Relaxed structures from a DFT study of HfCl4 adsorbed on bare W(110)

They can include metastable forms and reference structures, such as a clean host or a free molecule. Learned potentials proposed many of the starting structures, and made any amorphous part.

A slab (Cl4HfW64), relaxed in r2SCAN+rVV10 with the first 32 atoms held:
69
Lattice="10.9511 0 0 -3.6504 10.3248 0 0 0 28" pbc="T T F"
W 0.913 1.291 5
W 3.65 1.291 5
W 6.388 1.291 5
W 9.126 1.291 5
W 0 3.872 5
W 2.738 3.872 5
W 5.476 3.872 5
W 8.213 3.872 5
W -0.913 6.453 5
W 1.825 6.453 5
W 4.563 6.453 5
W 7.301 6.453 5
W -1.825 9.034 5
W 0.913 9.034 5
W 3.65 9.034 5
W 6.388 9.034 5
W 0 0 7.235
W 2.738 0 7.235
W 5.476 0 7.235
W 8.213 0 7.235
W -0.913 2.581 7.235
W 1.825 2.581 7.235
W 4.563 2.581 7.235
W 7.301 2.581 7.235
W -1.825 5.162 7.235
W 0.913 5.162 7.235
W 3.65 5.162 7.235
W 6.388 5.162 7.235
W -2.738 7.744 7.235
W 0 7.744 7.235
W 2.738 7.744 7.235
W 5.476 7.744 7.235
W 0.903 1.293 9.473
W 3.645 1.281 9.466
W 6.376 1.299 9.49
W 9.112 1.296 9.479
W 0.005 3.87 9.475
W 2.748 3.861 9.483
W 5.474 3.865 9.466
W 8.211 3.871 9.474
W 1.839 6.446 9.477
W -0.908 6.451 9.476
W 4.566 6.457 9.482
W 7.315 6.478 9.455
W -1.814 9.04 9.482
W 0.92 9.026 9.473
W 3.652 9.036 9.48
W 6.386 9.036 9.485
W 8.219 0.007 11.634
W 10.936 0.008 11.633
W -0.909 2.576 11.636
W 1.787 2.574 11.626
W -1.761 5.135 11.619
W 0.918 5.162 11.633
W 6.438 5.196 11.597
W -0.005 7.719 11.642
W 2.733 7.739 11.636
W -0.93 10.297 11.595
W 1.84 10.283 11.63
W 4.534 2.537 11.704
W 3.654 5.151 11.731
W -2.72 7.727 11.652
W 5.433 7.788 11.66
W 7.298 2.624 11.765
Cl 6.672 6.78 13.654
Hf 5.55 3.997 13.9
Cl 4.161 1.999 14.204
Cl 3.586 5.427 14.313
Cl 7.573 2.683 14.377

A slab (Cl4HfW64), relaxed in r2SCAN+rVV10 with the first 32 atoms held:
69
Lattice="10.9511 0 0 -3.6504 10.3248 0 0 0 28" pbc="T T F"
W 0.913 1.291 5
W 3.65 1.291 5
W 6.388 1.291 5
W 9.126 1.291 5
W 0 3.872 5
W 2.738 3.872 5
W 5.476 3.872 5
W 8.213 3.872 5
W -0.913 6.453 5
W 1.825 6.453 5
W 4.563 6.453 5
W 7.301 6.453 5
W -1.825 9.034 5
W 0.913 9.034 5
W 3.65 9.034 5
W 6.388 9.034 5
W 0 0 7.235
W 2.738 0 7.235
W 5.476 0 7.235
W 8.213 0 7.235
W -0.913 2.581 7.235
W 1.825 2.581 7.235
W 4.563 2.581 7.235
W 7.301 2.581 7.235
W -1.825 5.162 7.235
W 0.913 5.162 7.235
W 3.65 5.162 7.235
W 6.388 5.162 7.235
W -2.738 7.744 7.235
W 0 7.744 7.235
W 2.738 7.744 7.235
W 5.476 7.744 7.235
W 0.924 1.282 9.486
W 3.643 1.291 9.471
W 6.389 1.293 9.478
W 9.129 1.292 9.475
W 0.015 3.862 9.477
W 2.745 3.871 9.488
W 5.488 3.889 9.471
W 8.217 3.873 9.478
W -0.907 6.445 9.469
W 1.824 6.455 9.471
W 4.562 6.454 9.486
W 7.315 6.459 9.475
W -1.827 9.029 9.472
W 0.902 9.039 9.481
W 3.643 9.036 9.471
W 6.38 9.037 9.476
W 7.364 2.532 11.641
W -0.907 2.576 11.633
W 9.116 5.136 11.635
W 0.912 5.164 11.631
W 3.598 5.222 11.647
W 0.02 7.704 11.629
W 8.192 7.716 11.597
W 2.74 7.773 11.64
W 5.462 7.754 11.631
W 4.549 10.316 11.646
W 7.27 10.315 11.622
W 5.465 0.041 11.674
W 1.838 2.576 11.742
W 4.605 2.597 11.654
W 6.41 5.144 11.663
W -0.932 10.272 11.707
Cl 4.891 4.318 13.578
Hf 3.781 1.388 14.048
Cl -1.24 9.732 14.233
Cl 1.827 2.83 14.307
Cl 5.478 1.282 15.657

A slab (Cl4HfW64), relaxed in rev-vdW-DF2 with the first 32 atoms held:
69
Lattice="10.9873 0 0 -3.6624 10.3589 0 0 0 28.0924" pbc="T T F"
W 0.916 1.295 5.016
W 3.662 1.295 5.016
W 6.409 1.295 5.016
W 9.156 1.295 5.016
W 0 3.885 5.016
W 2.747 3.885 5.016
W 5.494 3.885 5.016
W 8.24 3.885 5.016
W -0.916 6.474 5.016
W 1.831 6.474 5.016
W 4.578 6.474 5.016
W 7.325 6.474 5.016
W -1.831 9.064 5.016
W 0.916 9.064 5.016
W 3.662 9.064 5.016
W 6.409 9.064 5.016
W 0 0 7.259
W 2.747 0 7.259
W 5.494 0 7.259
W 8.24 0 7.259
W -0.916 2.59 7.259
W 1.831 2.59 7.259
W 4.578 2.59 7.259
W 7.325 2.59 7.259
W -1.831 5.179 7.259
W 0.916 5.179 7.259
W 3.662 5.179 7.259
W 6.409 5.179 7.259
W -2.747 7.77 7.259
W 0 7.77 7.259
W 2.747 7.77 7.259
W 5.494 7.77 7.259
W 0.909 1.3 9.505
W 3.648 1.274 9.47
W 6.405 1.293 9.499
W 9.143 1.307 9.514
W -0.004 3.885 9.507
W 2.747 3.88 9.499
W 5.497 3.889 9.505
W 8.225 3.894 9.513
W -0.907 6.473 9.5
W 1.847 6.466 9.514
W 4.592 6.463 9.512
W 7.328 6.478 9.495
W -1.836 9.057 9.508
W 0.923 9.06 9.505
W 3.664 9.06 9.507
W 6.405 9.072 9.5
W 4.547 2.546 11.63
W -2.728 7.796 11.639
W -0.001 0.015 11.675
W 2.756 0.013 11.658
W -0.91 2.589 11.664
W 1.819 2.586 11.67
W -1.794 5.193 11.653
W 0.909 5.182 11.662
W 6.44 5.223 11.737
W 0.014 7.773 11.675
W 2.744 7.774 11.664
W 5.494 7.809 11.653
W 1.832 10.346 11.67
W 4.583 10.354 11.662
W 7.291 2.586 11.786
W 3.67 5.147 11.786
Hf 5.251 3.541 14.109
Cl 6.703 5.595 14.206
Cl 7.503 2.387 14.285
Cl 3.411 5.28 14.285
Cl 4.212 2.088 15.638

A slab (Cl4HfW64), relaxed in vdW-DF2 with the first 32 atoms held:
69
Lattice="11.2424 0 0 -3.7475 10.5994 0 0 0 28.7448" pbc="T T F"
W 0.937 1.325 5.133
W 3.747 1.325 5.133
W 6.558 1.325 5.133
W 9.369 1.325 5.133
W 0 3.975 5.133
W 2.811 3.975 5.133
W 5.622 3.975 5.133
W 8.431 3.975 5.133
W -0.937 6.625 5.133
W 1.873 6.625 5.133
W 4.684 6.625 5.133
W 7.495 6.625 5.133
W -1.874 9.274 5.133
W 0.937 9.274 5.133
W 3.747 9.274 5.133
W 6.558 9.274 5.133
W 0 0 7.428
W 2.811 0 7.428
W 5.622 0 7.428
W 8.431 0 7.428
W -0.937 2.65 7.428
W 1.873 2.65 7.428
W 4.684 2.65 7.428
W 7.495 2.65 7.428
W -1.874 5.299 7.428
W 0.937 5.299 7.428
W 3.747 5.299 7.428
W 6.558 5.299 7.428
W -2.811 7.95 7.428
W 0 7.95 7.428
W 2.811 7.95 7.428
W 5.622 7.95 7.428
W 0.93 1.329 9.728
W 3.732 1.303 9.692
W 6.552 1.326 9.728
W 9.354 1.338 9.738
W -0.004 3.974 9.728
W 2.814 3.97 9.728
W 5.626 3.981 9.74
W 8.413 3.983 9.74
W -0.929 6.623 9.723
W 1.891 6.615 9.738
W 4.699 6.61 9.74
W 7.498 6.628 9.72
W -1.879 9.267 9.732
W 0.943 9.27 9.728
W 3.748 9.271 9.728
W 6.554 9.282 9.723
W -0.001 0.015 11.949
W 2.822 0.016 11.931
W 1.862 2.642 11.94
W 4.657 2.611 11.928
W -0.929 2.651 11.936
W -1.836 5.316 11.924
W 0.927 5.301 11.933
W -2.789 7.98 11.914
W 0.014 7.954 11.949
W 2.809 7.957 11.936
W 5.624 7.99 11.924
W 1.87 10.586 11.94
W 4.689 10.591 11.933
W 6.593 5.349 12.021
W 7.465 2.635 12.064
W 3.743 5.266 12.064
Hf 5.348 3.588 14.498
Cl 6.829 5.684 14.604
Cl 7.635 2.406 14.677
Cl 3.47 5.349 14.677
Cl 4.294 2.096 16.038
